Relaxed structures from a DFT study of N on O's site at the threading screw (c-type) dislocation in ZnO (P63mc)

They can include metastable forms and reference structures, such as a clean host or a free molecule. Learned potentials proposed many of the starting structures, and made any amorphous part.

The defect in the dipole's cell (NO335Zn336), relaxed in r2SCAN:
672
Lattice="17.7143 -19.567 2.6031 20.9673 19.567 -2.603 0 0 10.4225" pbc="T T T"
O 27.646 12.12 -1.488
O 18.029 12.126 -1.385
O 16.412 14.909 -1.36
O 21.224 12.133 -1.258
O 24.44 12.131 -1.294
Zn 14.75 10.25 -1.059
O 19.597 14.968 -1.136
O 22.826 14.954 -1.09
Zn 16.391 7.488 -0.856
Zn 27.695 10.24 -0.914
Zn 26.077 7.443 -0.783
Zn 17.996 10.251 -0.787
Zn 16.362 13.009 -0.838
O 21.19 17.765 -0.811
Zn 19.605 7.446 -0.672
Zn 21.222 10.249 -0.675
Zn 24.46 10.248 -0.717
Zn 26.085 13.041 -0.702
Zn 24.468 4.646 -0.553
Zn 17.986 4.657 -0.585
Zn 22.845 7.447 -0.649
Zn 22.839 13.045 -0.588
Zn 19.598 13.057 -0.633
Zn 21.224 4.658 -0.489
Zn 17.945 15.84 -0.508
Zn 21.208 15.835 -0.384
Zn 19.617 1.881 -0.243
Zn 22.849 1.876 -0.235
O 35.637 1.869 -0.241
O 5.129 4.656 -0.106
Zn 1.877 0.896 0.11
Zn 5.113 0.888 0.102
O 8.304 4.781 0.088
Zn 14.593 -0.889 0.179
Zn 8.312 0.847 0.192
Zn 37.317 0.887 0.168
O 9.766 2.13 0.174
O 34.067 4.658 0.249
Zn 27.576 -0.86 0.252
Zn 34.089 0.817 0.347
O 32.355 1.848 0.25
O 9.995 7.474 0.42
Zn 16.343 -3.664 0.513
Zn 6.731 3.667 0.503
Zn 26.044 -3.673 0.55
O 11.648 4.655 0.603
O 11.6 10.289 0.57
O 30.945 -4.654 0.711
O 30.828 4.635 0.709
Zn 11.537 1.542 0.754
O 13.215 7.482 0.788
Zn 13.127 -3.589 0.855
Zn 30.74 -1.377 0.886
Zn 9.83 3.927 0.926
Zn 8.286 6.586 0.857
O 29.244 7.439 0.915
O 14.806 10.303 0.923
Zn 27.608 -6.555 0.951
Zn 29.148 -3.893 1.033
Zn 32.539 3.706 1.005
O 8.274 -4.617 1.091
O 29.29 1.773 1.136
O 13.444 1.998 1.079
O 14.834 4.704 1.135
O 16.424 7.484 1.124
O 27.631 10.237 1.066
O 16.389 13.147 1.137
Zn 11.563 -6.499 1.242
O 9.952 -1.715 1.203
O 27.637 4.617 1.177
Zn 11.541 6.535 1.218
O 26.031 7.432 1.196
O 18.013 10.3 1.191
Zn 30.851 -6.525 1.34
O 32.571 -1.965 1.277
O 19.61 7.447 1.307
O 22.825 7.441 1.332
O 21.217 10.272 1.304
O 24.427 10.267 1.263
O 19.608 13.11 1.345
O 26.033 13.086 1.281
Zn 9.949 -9.324 1.384
O 5.091 -4.617 1.409
Zn 31.046 1.041 1.434
O 17.994 4.616 1.395
O 24.441 4.61 1.43
Zn 30.917 6.501 1.353
Zn 13.138 9.354 1.388
O 22.819 13.086 1.391
Zn 9.968 -3.692 1.508
O 21.216 4.618 1.493
Zn 29.302 9.31 1.539
O 17.981 15.935 1.467
Zn 8.346 -6.513 1.615
O 6.702 -1.813 1.584
O 26.091 1.796 1.622
Zn 29.32 3.708 1.59
Zn 14.725 12.167 1.559
O 21.202 15.896 1.594
O 16.356 1.772 1.658
O 19.597 1.806 1.739
O 22.848 1.804 1.748
Zn 13.148 3.832 1.653
Zn 27.691 6.517 1.713
Zn 14.753 6.595 1.654
Zn 16.359 9.363 1.707
Zn 32.422 -3.841 1.778
O 3.479 -1.81 1.751
O 35.626 -1.77 1.756
Zn 26.059 9.306 1.803
Zn 27.661 12.077 1.75
Zn 17.955 12.161 1.844
Zn 16.282 14.999 1.839
Zn 17.969 6.525 1.9
Zn 24.451 6.515 1.945
Zn 19.586 9.331 1.891
Zn 22.827 9.322 1.926
Zn 24.445 12.119 1.938
Zn 6.752 -3.744 2.007
Zn 16.335 3.725 1.99
Zn 26.084 3.726 2.037
Zn 21.21 6.525 2.003
Zn 21.199 12.127 1.972
O 17.926 -0.994 2.076
O 21.204 -0.982 2.065
O 24.473 -0.989 2.099
O 1.869 0.976 2.094
O 5.131 0.981 2.091
O 37.286 0.982 2.15
Zn 19.557 14.933 2.097
Zn 22.818 14.91 2.139
Zn 3.496 -3.737 2.18
O 14.561 -1.05 2.213
O 27.7 -0.989 2.234
O 8.356 1.012 2.194
Zn 19.584 3.734 2.17
Zn 22.834 3.73 2.182
Zn 8.255 -0.926 2.278
Zn 11.055 -0.64 2.26
Zn 27.726 0.948 2.256
Zn 14.635 0.958 2.28
O 33.995 0.989 2.334
O 19.59 -14.916 2.448
O 19.579 -3.755 2.357
O 22.839 -3.753 2.379
Zn 5.112 -0.961 2.447
Zn 33.892 -1.02 2.449
Zn 17.965 0.946 2.446
Zn 21.175 17.695 2.406
O 21.21 -6.528 2.55
O 16.323 -3.757 2.493
O 26.099 -3.738 2.538
Zn 1.863 -0.956 2.503
Zn 37.269 -0.964 2.52
Zn 21.218 0.949 2.475
Zn 24.481 0.951 2.453
O 6.755 3.757 2.494
O 16.329 -14.921 2.555
O 17.968 -12.133 2.638
O 21.215 -12.118 2.603
O 19.591 -9.327 2.638
O 17.967 -6.532 2.605
O 24.432 -12.066 2.723
O 22.826 -9.303 2.67
O 24.466 -6.525 2.652
O 11.546 1.121 2.699
O 14.727 -12.118 2.827
O 16.355 -9.342 2.756
O 14.725 -6.577 2.812
O 13.077 -3.802 2.843
Zn 16.293 -1.808 2.843
Zn 19.569 -1.83 2.788
Zn 22.83 -1.827 2.806
Zn 3.501 1.825 2.814
O 8.353 6.574 2.833
O 26.086 -9.302 2.863
O 27.705 -6.485 2.929
Zn 26.074 -1.803 2.942
N 30.993 -0.506 2.913
Zn 6.72 1.825 2.916
O 9.953 3.853 2.878
Zn 17.985 -15.887 3.031
Zn 21.215 -15.888 3
O 13.104 -9.326 3.021
O 29.334 -3.662 2.973
Zn 35.696 1.789 2.976
O 32.447 3.717 2.99
O 9.996 9.33 3.018
O 11.482 -12.127 3.144
Zn 17.975 -4.623 3.113
Zn 21.204 -4.622 3.054
Zn 24.442 -4.616 3.14
Zn 5.107 4.636 3.114
Zn 14.768 -15.908 3.221
Zn 19.605 -13.084 3.189
Zn 22.821 -13.077 3.232
Zn 19.6 -7.442 3.223
O 11.489 -6.514 3.223
Zn 29.326 -1.684 3.241
Zn 9.82 1.923 3.221
O 11.603 6.503 3.201
Zn 16.38 -13.086 3.299
Zn 17.999 -10.275 3.303
Zn 21.211 -10.259 3.264
Zn 16.395 -7.461 3.347
Zn 22.818 -7.421 3.252
O 30.923 -6.433 3.325
Zn 14.775 -4.675 3.312
O 30.852 6.468 3.338
Zn 24.416 -10.214 3.384
O 9.884 -9.32 3.363
Zn 26.039 -7.418 3.44
Zn 13.191 -1.937 3.403
Zn 34.15 4.639 3.444
Zn 8.258 4.688 3.392
O 13.207 9.305 3.367
Zn 14.776 -10.257 3.492
Zn 27.643 -4.579 3.453
O 9.762 -3.842 3.478
O 30.788 0.935 3.502
Zn 32.626 1.837 3.474
O 29.247 9.288 3.52
O 14.815 12.127 3.535
Zn 13.167 -13.058 3.561
Zn 27.648 -10.223 3.644
Zn 13.167 -7.453 3.645
O 8.247 -6.554 3.596
O 13.145 3.59 3.622
O 29.226 3.655 3.585
O 14.79 6.466 3.628
Zn 9.929 7.459 3.636
O 32.462 -3.503 3.746
O 27.639 6.476 3.694
O 16.408 9.298 3.684
O 27.629 12.095 3.73
Zn 11.556 -10.264 3.8
Zn 29.251 -7.402 3.76
Zn 11.542 -4.624 3.814
O 26.031 9.291 3.782
Zn 11.543 10.277 3.802
O 18.013 12.13 3.821
O 16.416 14.974 3.812
Zn 11.479 4.647 3.856
Zn 30.928 4.603 3.939
O 18.001 6.47 3.878
O 24.432 6.466 3.925
O 19.616 9.299 3.869
O 22.829 9.3 3.905
O 24.438 12.13 3.917
Zn 9.948 -7.459 4.012
Zn 30.8 -4.573 3.968
O 6.671 -3.652 3.997
O 11.341 -1.384 3.968
O 16.375 3.648 3.968
O 26.043 3.63 4.022
O 21.218 6.482 3.981
Zn 13.125 7.451 4.034
O 21.222 12.128 3.953
O 19.596 3.676 4.148
Zn 29.309 7.426 4.138
O 19.605 14.956 4.08
O 22.835 14.951 4.121
O 3.455 -3.677 4.16
O 22.821 3.671 4.161
Zn 14.749 10.259 4.152
Zn 9.55 -2.145 4.348
O 8.17 -0.795 4.259
O 14.622 0.839 4.28
O 27.588 0.755 4.276
Zn 12.787 1.73 4.338
Zn 29.141 1.866 4.316
Zn 14.693 4.616 4.327
Zn 27.686 10.217 4.306
Zn 16.354 13.07 4.334
Zn 8.268 -4.766 4.373
O 5.047 -0.881 4.427
O 33.951 -0.825 4.443
O 17.944 0.89 4.423
O 24.431 0.872 4.434
Zn 27.685 4.649 4.395
Zn 16.351 7.442 4.35
Zn 26.069 7.436 4.428
Zn 17.975 10.25 4.412
O 21.213 17.76 4.39
Zn 32.069 -1.641 4.502
O 1.831 -0.892 4.483
O 37.258 -0.884 4.499
O 21.2 0.892 4.455
Zn 19.586 7.442 4.533
Zn 21.213 10.243 4.535
Zn 24.454 10.246 4.493
Zn 26.081 13.047 4.511
Zn 5.094 -4.657 4.634
Zn 17.943 4.642 4.627
Zn 22.836 7.441 4.562
Zn 19.591 13.044 4.574
Zn 22.836 13.043 4.622
Zn 24.46 4.636 4.659
Zn 21.205 4.653 4.72
Zn 17.958 15.83 4.704
O 16.353 -1.878 4.832
O 19.602 -1.875 4.77
O 22.87 -1.877 4.789
O 3.51 1.872 4.797
Zn 16.25 1.857 4.788
Zn 21.216 15.832 4.82
Zn 6.667 -1.874 4.905
O 26.174 -1.873 4.932
Zn 35.578 -1.849 4.909
Zn 26.076 1.841 4.885
O 6.81 1.862 4.901
O 17.966 -15.819 5.011
O 21.219 -15.818 4.981
O 21.227 -4.648 5.035
Zn 3.456 -1.881 4.986
Zn 19.564 1.874 4.957
Zn 22.825 1.869 4.972
O 35.636 1.871 4.966
O 17.968 -4.651 5.093
O 24.501 -4.645 5.125
O 5.152 4.644 5.097
O 14.716 -15.837 5.199
O 19.601 -13.038 5.168
O 22.843 -13.024 5.213
O 21.223 -10.234 5.243
O 19.6 -7.444 5.203
O 22.852 -7.427 5.231
O 29.6 -1.811 5.222
O 10.135 1.884 5.151
O 16.348 -13.044 5.279
O 17.986 -10.26 5.281
O 16.38 -7.491 5.326
O 14.789 -4.775 5.292
Zn 17.984 -0.89 5.296
Zn 21.23 -0.901 5.29
Zn 24.496 -0.9 5.324
Zn 1.882 0.898 5.322
Zn 5.145 0.89 5.318
Zn 17.969 -17.744 5.446
O 24.465 -10.21 5.361
O 26.112 -7.424 5.418
O 27.792 -4.609 5.427
O 13.324 -2.125 5.378
Zn 27.854 -0.948 5.416
Zn 14.782 -0.846 5.395
Zn 8.486 0.885 5.398
Zn 37.31 0.887 5.379
O 32.481 2.03 5.43
O 8.407 4.655 5.362
O 34.107 4.721 5.425
O 13.111 -13.039 5.539
O 14.729 -10.247 5.472
O 13.098 -7.464 5.629
Zn 19.604 -3.677 5.589
Zn 22.846 -3.682 5.604
Zn 34.082 0.832 5.557
O 10.005 7.451 5.616
Zn 19.603 -14.941 5.679
O 29.346 -7.437 5.738
Zn 16.366 -3.664 5.704
Zn 6.746 3.662 5.733
Zn 16.379 -14.947 5.786
Zn 21.211 -12.115 5.834
O 11.494 -10.273 5.782
Zn 17.996 -6.482 5.83
Zn 21.215 -6.477 5.782
O 11.443 -4.648 5.812
Zn 26.085 -3.674 5.773
O 11.634 4.646 5.829
O 11.598 10.254 5.781
Zn 17.999 -12.138 5.87
Zn 19.605 -9.299 5.869
Zn 22.816 -9.28 5.906
Zn 24.448 -6.472 5.886
O 30.983 -4.62 5.939
O 30.813 4.622 5.937
Zn 24.406 -12.083 5.967
Zn 16.402 -9.338 5.991
O 9.875 -7.471 5.995
Zn 11.55 -1.539 5.96
O 13.202 7.448 6.011
Zn 14.784 -12.124 6.052
Zn 26.049 -9.282 6.089
Zn 14.811 -6.578 6.064
Zn 27.68 -6.454 6.135
Zn 13.263 -3.921 6.13
Zn 29.326 -3.53 6.147
Zn 9.959 3.589 6.07
Zn 8.335 6.498 6.051
O 29.237 7.457 6.12
O 14.808 10.259 6.131
Zn 13.163 -9.331 6.251
O 8.253 -4.698 6.349
O 9.643 -1.995 6.292
Zn 30.893 1.638 6.316
O 29.035 1.938 6.3
Zn 32.613 3.858 6.272
O 14.81 4.616 6.3
O 16.408 7.444 6.327
O 27.647 10.278 6.285
O 16.442 13.028 6.315
Zn 11.559 -12.142 6.377
Zn 11.551 -6.526 6.426
O 13.135 1.716 6.409
O 27.58 4.683 6.377
O 26.018 7.467 6.407
O 18.026 10.245 6.391
Zn 11.524 6.5 6.454
O 19.615 7.432 6.514
O 22.828 7.441 6.542
O 21.227 10.264 6.515
O 24.432 10.28 6.473
O 26.053 13.102 6.49
Zn 9.951 -9.34 6.593
Zn 30.857 -6.473 6.572
O 5.091 -4.611 6.615
O 32.46 -1.667 6.575
O 17.992 4.617 6.611
O 24.436 4.61 6.64
Zn 30.908 6.518 6.553
Zn 13.138 9.322 6.597
O 19.628 13.086 6.556
O 22.836 13.088 6.601
Zn 13.117 3.693 6.717
O 21.218 4.616 6.701
O 18.023 15.909 6.693
Zn 32.449 -3.661 6.848
O 16.382 1.812 6.786
Zn 14.74 6.513 6.826
Zn 29.308 9.327 6.752
Zn 14.746 12.121 6.754
O 21.236 15.892 6.8
Zn 8.334 -6.588 6.863
Zn 9.941 -3.827 6.864
O 6.731 -1.77 6.878
O 35.699 -1.793 6.908
O 19.6 1.81 6.94
O 26.081 1.766 6.873
Zn 29.237 3.827 6.882
Zn 27.674 6.567 6.937
Zn 16.361 9.322 6.907
O 3.491 -1.806 6.969
O 22.842 1.802 6.956
Zn 26.071 9.34 7.015
Zn 17.97 6.525 7.108
Zn 19.605 9.31 7.103
Zn 22.842 9.321 7.136
Zn 18.003 12.088 7.058
Zn 24.468 12.132 7.148
Zn 16.422 14.812 7.084
Zn 6.752 -3.723 7.207
Zn 16.333 3.743 7.211
Zn 26.076 3.712 7.242
Zn 21.216 6.52 7.212
Zn 24.455 6.516 7.153
Zn 21.226 12.116 7.184
O 17.962 -0.984 7.285
O 21.228 -0.982 7.274
O 24.504 -0.999 7.309
O 1.882 0.979 7.305
O 5.159 0.993 7.302
Zn 19.613 14.905 7.305
O 17.949 -17.694 7.43
Zn 3.501 -3.735 7.397
O 14.737 -1.013 7.397
O 8.523 1.049 7.434
O 37.291 0.983 7.365
Zn 19.586 3.735 7.374
Zn 22.834 3.727 7.392
Zn 22.854 14.911 7.35
O 27.871 -1.094 7.457
Zn 8.455 -0.959 7.499
Zn 12.028 0.645 7.467
Zn 14.83 0.926 7.482
Zn 27.722 0.885 7.489
O 34.016 1.028 7.55
O 19.596 -3.752 7.57
O 22.851 -3.76 7.585
Zn 34.14 -0.939 7.635
Zn 31.321 -0.622 7.617
Zn 17.972 0.957 7.642
Zn 21.249 17.683 7.629
O 19.6 -14.92 7.66
O 16.341 -3.757 7.695
Zn 1.876 -0.953 7.716
Zn 37.315 -0.961 7.726
Zn 5.125 -0.947 7.672
Zn 21.214 0.948 7.684
Zn 24.459 0.939 7.672
O 6.766 3.754 7.713
O 16.341 -14.916 7.767
O 17.977 -12.133 7.849
O 21.226 -12.129 7.814
O 19.598 -9.332 7.849
O 17.975 -6.537 7.812
O 21.217 -6.536 7.761
O 26.104 -3.772 7.751
O 24.467 -12.12 7.942
O 22.838 -9.324 7.884
O 24.464 -6.537 7.864
O 11.546 -1.119 7.902
O 14.745 -12.095 8.031
O 16.364 -9.337 7.969
O 14.744 -6.568 8.041
Zn 19.598 -1.827 8.003
Zn 22.851 -1.835 8.011
Zn 3.521 1.83 8.019
O 8.363 6.573 8.027
O 26.082 -9.333 8.067
O 27.702 -6.56 8.111
O 13.14 -3.851 8.083
O 29.351 -3.785 8.138
Zn 16.375 -1.825 8.116
Zn 26.116 -1.828 8.091
Zn 6.795 1.807 8.066
O 10.01 3.799 8.059
Zn 17.992 -15.888 8.242
Zn 21.228 -15.889 8.21
O 13.106 -9.32 8.231
O 30.845 1.147 8.187
Zn 35.717 1.823 8.195
O 32.49 3.772 8.239
O 9.982 9.318 8.23
Zn 17.995 -4.629 8.313
Zn 21.218 -4.629 8.265
Zn 5.118 4.624 8.336
Zn 14.772 -15.899 8.415
Zn 19.611 -13.088 8.401
Zn 22.83 -13.091 8.446
O 11.483 -12.118 8.36
Zn 19.607 -7.447 8.434
O 11.489 -6.497 8.409
Zn 24.443 -4.628 8.364
Zn 13.272 -1.919 8.422
O 11.598 6.511 8.436
Zn 16.386 -13.082 8.51
Zn 18.006 -10.277 8.518
Zn 21.216 -10.268 8.475
Zn 22.821 -7.44 8.462
Zn 8.315 4.675 8.529
O 30.85 6.487 8.533
Zn 24.426 -10.258 8.589
O 9.887 -9.296 8.574
Zn 16.413 -7.463 8.573
Zn 26.032 -7.451 8.639
O 30.924 -6.503 8.552
Zn 14.838 -4.68 8.597
Zn 27.651 -4.663 8.603
Zn 9.894 1.937 8.62
O 13.205 9.313 8.578
Zn 14.783 -10.241 8.707
Zn 29.214 -1.94 8.713
Zn 32.603 1.874 8.688
O 13.321 3.839 8.688
Zn 34.194 4.667 8.697
O 29.25 9.295 8.731
O 14.82 12.116 8.738
Zn 13.19 -13.014 8.779
Zn 13.167 -7.444 8.846
O 8.301 -6.461 8.839
O 32.635 -3.815 8.819
O 9.947 -3.585 8.834
O 29.242 3.644 8.849
O 14.839 6.551 8.808
Zn 27.644 -10.253 8.85
O 27.647 6.476 8.916
Zn 9.922 7.45 8.858
O 16.425 9.328 8.889
Zn 11.555 -10.25 9.014
Zn 29.244 -7.439 8.977
Zn 11.544 4.625 9.028
O 26.04 9.3 8.994
Zn 11.531 10.252 9.012
Zn 11.614 -4.639 9.065
Zn 30.861 -4.624 9.139
O 18.018 6.481 9.091
O 24.439 6.474 9.134
O 19.628 9.3 9.083
O 22.834 9.304 9.116
Zn 9.967 -7.44 9.244
O 6.713 -3.646 9.186
O 11.741 1.376 9.181
O 16.41 3.651 9.202
O 26.048 3.65 9.223
Zn 30.935 4.629 9.15
O 21.23 6.484 9.192
Zn 13.138 7.456 9.227
O 31.048 -1.343 9.32
O 3.491 -3.676 9.376
O 19.622 3.676 9.355
O 22.834 3.674 9.372
Zn 29.314 7.435 9.357
Zn 8.399 -4.609 9.54
O 8.472 -0.839 9.499
O 14.908 0.792 9.464
O 27.689 0.798 9.496
Zn 29.395 1.789 9.53
Zn 6.739 -7.432 9.56
Zn 10.315 -1.725 9.554
O 5.146 -0.89 9.65
O 34.202 -0.83 9.621
O 18.028 0.878 9.622
Zn 13.53 2.143 9.557
Zn 27.7 4.641 9.62
Zn 14.815 4.764 9.582
O 1.891 -0.896 9.696
O 37.349 -0.885 9.707
O 21.233 0.889 9.664
O 24.458 0.879 9.651
Zn 5.148 -4.639 9.847
Zn 32.791 -2.154 9.758
Zn 6.844 -1.855 10.008
O 19.561 -1.877 9.985
O 22.816 -1.885 9.992
O 3.494 1.876 10.002
O 16.268 -1.865 10.101
O 26.044 -1.898 10.075
O 6.739 1.879 10.056
Zn 16.412 1.873 10.107
Zn 26.115 1.862 10.052
O 17.973 -15.815 10.222
O 21.226 -15.813 10.19
O 21.199 -4.651 10.245
Zn 3.531 -1.877 10.19
Zn 35.753 -1.9 10.207
O 24.456 -4.657 10.343
O 17.934 -4.646 10.297
O 14.725 -15.814 10.398
O 19.595 -13.034 10.38
O 22.836 -13.037 10.425
O 19.578 -7.44 10.414
O 22.827 -7.437 10.441
O 12.941 -1.887 10.353
O 16.349 -13.033 10.49
O 17.969 -10.243 10.496
O 21.21 -10.238 10.454
O 16.337 -7.446 10.549
Zn 17.935 -0.893 10.514
Zn 21.19 -0.902 10.504
Zn 24.419 -0.897 10.535
O 24.443 -10.233 10.566
O 26.056 -7.48 10.619
O 27.647 -4.756 10.585
O 14.678 -4.655 10.567
Zn 17.981 -17.74 10.655
O 14.725 -10.233 10.685
O 29.066 -2.108 10.679
O 13.12 -13.022 10.756
O 13.082 -7.452 10.826
Zn 19.578 -3.68 10.799
Zn 22.814 -3.683 10.82
Zn 19.61 -14.937 10.89
Zn 16.391 -14.936 10.995
Zn 21.211 -12.118 11.046
O 11.492 -10.26 10.993
O 29.312 -7.458 10.961
Zn 17.979 -6.474 11.049
Zn 21.199 -6.479 10.993
O 11.45 -4.647 11.039
Zn 17.997 -12.123 11.081
Zn 19.597 -9.296 11.081
Zn 22.807 -9.289 11.114
Zn 24.424 -6.484 11.093
Zn 24.409 -12.107 11.166
Zn 16.386 -9.302 11.202
O 9.885 -7.452 11.221
Zn 14.793 -12.105 11.271
Zn 26.022 -9.324 11.304
Zn 14.755 -6.495 11.26
Zn 13.16 -9.31 11.463
Zn 11.558 -12.13 11.585
O 17.951 -17.691 12.637
